Relaxed crystal structures

Cr3ZnB (I4/mmm), relaxed in r2SCAN:
{"group": "I4/mmm", "cell": {"a": 2.776, "c": 30.569}, "sites": [["Cr", "4e", 0, 0, 0.1039], ["Cr", "4e", 0, 0, 0.1818], ["Cr", "4e", 0, 0, 0.2742], ["Zn", "4e", 0, 0, 0.4583], ["B", "4e", 0, 0, 0.3515]]}

Cr3ZnB (Cmcm), relaxed in r2SCAN:
{"group": "Cmcm", "cell": {"a": 2.948, "b": 26.097, "c": 2.941}, "sites": [["B", "4c", 0, 0.4809, 0.25], ["Cr", "4c", 0, 0.0446, 0.25], ["Cr", "4c", 0, 0.3931, 0.25], ["Cr", "4c", 0, 0.1574, 0.25], ["Zn", "4c", 0, 0.2789, 0.25]]}

Cr3ZnB (P4mm), relaxed in r2SCAN:
{"group": "P4mm", "cell": {"a": 4.063, "c": 4.086}, "sites": [["Cr", "1a", 0, 0, 0], ["Cr", "2c", 0.5, 0, 0.4381], ["Zn", "1b", 0.5, 0.5, 0.9572], ["B", "1a", 0, 0, 0.5145]]}

Cr2Zn (I4/mmm), relaxed in r2SCAN:
{"group": "I4/mmm", "cell": {"a": 3.084, "c": 8.615}, "sites": [["Zn", "2a", 0, 0, 0], ["Cr", "4e", 0, 0, 0.3236]]}

CrZn (Fd-3m), relaxed in r2SCAN:
{"group": "Fd-3m", "origin": 1, "cell": {"a": 6.111}, "sites": [["Cr", "8a", 0, 0, 0], ["Zn", "8b", 0.5, 0.5, 0.5]]}

Cr2Zn (Cmme), relaxed in r2SCAN:
{"group": "Cmme", "cell": {"a": 3.01, "b": 4.212, "c": 12.782}, "sites": [["Cr", "4g", 0, 0.25, 0.082], ["Cr", "4g", 0, 0.25, 0.7551], ["Zn", "4g", 0, 0.25, 0.414]]}

Cr3ZnB (P-4m2), relaxed in r2SCAN:
{"group": "P-4m2", "cell": {"a": 2.925, "c": 105.556}, "sites": [["Cr", "2g", 0, 0.5, 0.0077], ["B", "2g", 0, 0.5, 0.9864], ["B", "2e", 0, 0, 0.0232], ["Cr", "2f", 0.5, 0.5, 0.0291], ["Cr", "2e", 0, 0, 0.0445], ["B", "2f", 0.5, 0.5, 0.0504], ["B", "2g", 0, 0.5, 0.94], ["Cr", "2g", 0, 0.5, 0.0658], ["Cr", "2g", 0, 0.5, 0.9187], ["B", "2g", 0, 0.5, 0.0872], ["B", "2f", 0.5, 0.5, 0.0968], ["Cr", "2e", 0, 0, 0.1027], ["Cr", "2f", 0.5, 0.5, 0.118], ["B", "2e", 0, 0, 0.1241], ["B", "2g", 0, 0.5, 0.1335], ["Cr", "2g", 0, 0.5, 0.8609], ["Zn", "2g", 0, 0.5, 0.1549], ["Zn", "2g", 0, 0.5, 0.8296], ["Zn", "2g", 0, 0.5, 0.1863], ["Zn", "2g", 0, 0.5, 0.7974], ["Zn", "2g", 0, 0.5, 0.2191], ["Zn", "2g", 0, 0.5, 0.7646], ["Zn", "2g", 0, 0.5, 0.2516], ["Zn", "2g", 0, 0.5, 0.7331], ["Cr", "2g", 0, 0.5, 0.2825], ["Cr", "2g", 0, 0.5, 0.7039], ["Cr", "2g", 0, 0.5, 0.3104], ["Cr", "2g", 0, 0.5, 0.6756], ["Cr", "2g", 0, 0.5, 0.3385], ["Cr", "2g", 0, 0.5, 0.6474], ["Cr", "2g", 0, 0.5, 0.3666], ["Cr", "2g", 0, 0.5, 0.6194], ["Cr", "2g", 0, 0.5, 0.3947], ["Cr", "2g", 0, 0.5, 0.5913], ["Cr", "2g", 0, 0.5, 0.4228], ["Cr", "2g", 0, 0.5, 0.5632], ["Cr", "2g", 0, 0.5, 0.4509], ["Cr", "2g", 0, 0.5, 0.5351], ["Cr", "2g", 0, 0.5, 0.4789], ["Cr", "2g", 0, 0.5, 0.507]]}

Cr3ZnB (Cmcm), relaxed in r2SCAN:
{"group": "Cmcm", "cell": {"a": 3.023, "b": 9.738, "c": 8.344}, "sites": [["Cr", "4c", 0, 0.9214, 0.25], ["Cr", "8f", 0, 0.3567, -0.0191], ["Zn", "4c", 0, 0.7961, 0.75], ["B", "4a", 0, 0, 0]]}

Cr3ZnB (Cmcm), relaxed in r2SCAN:
{"group": "Cmcm", "cell": {"a": 2.933, "b": 78.861, "c": 2.928}, "sites": [["Cr", "4c", 0, 0.0142, 0.25], ["Cr", "4c", 0, 0.465, 0.25], ["Cr", "4c", 0, 0.5641, 0.25], ["Cr", "4c", 0, 0.6023, 0.25], ["Cr", "4c", 0, 0.6399, 0.25], ["Cr", "4c", 0, 0.6772, 0.25], ["Cr", "4c", 0, 0.8411, 0.25], ["Cr", "4c", 0, 0.8788, 0.25], ["Cr", "4c", 0, 0.9156, 0.25], ["Zn", "4c", 0, 0.718, 0.25], ["Zn", "4c", 0, 0.7606, 0.25], ["Zn", "4c", 0, 0.8023, 0.25], ["B", "4c", 0, 0.0428, 0.25], ["B", "4c", 0, 0.4936, 0.25], ["B", "4c", 0, 0.9446, 0.25]]}
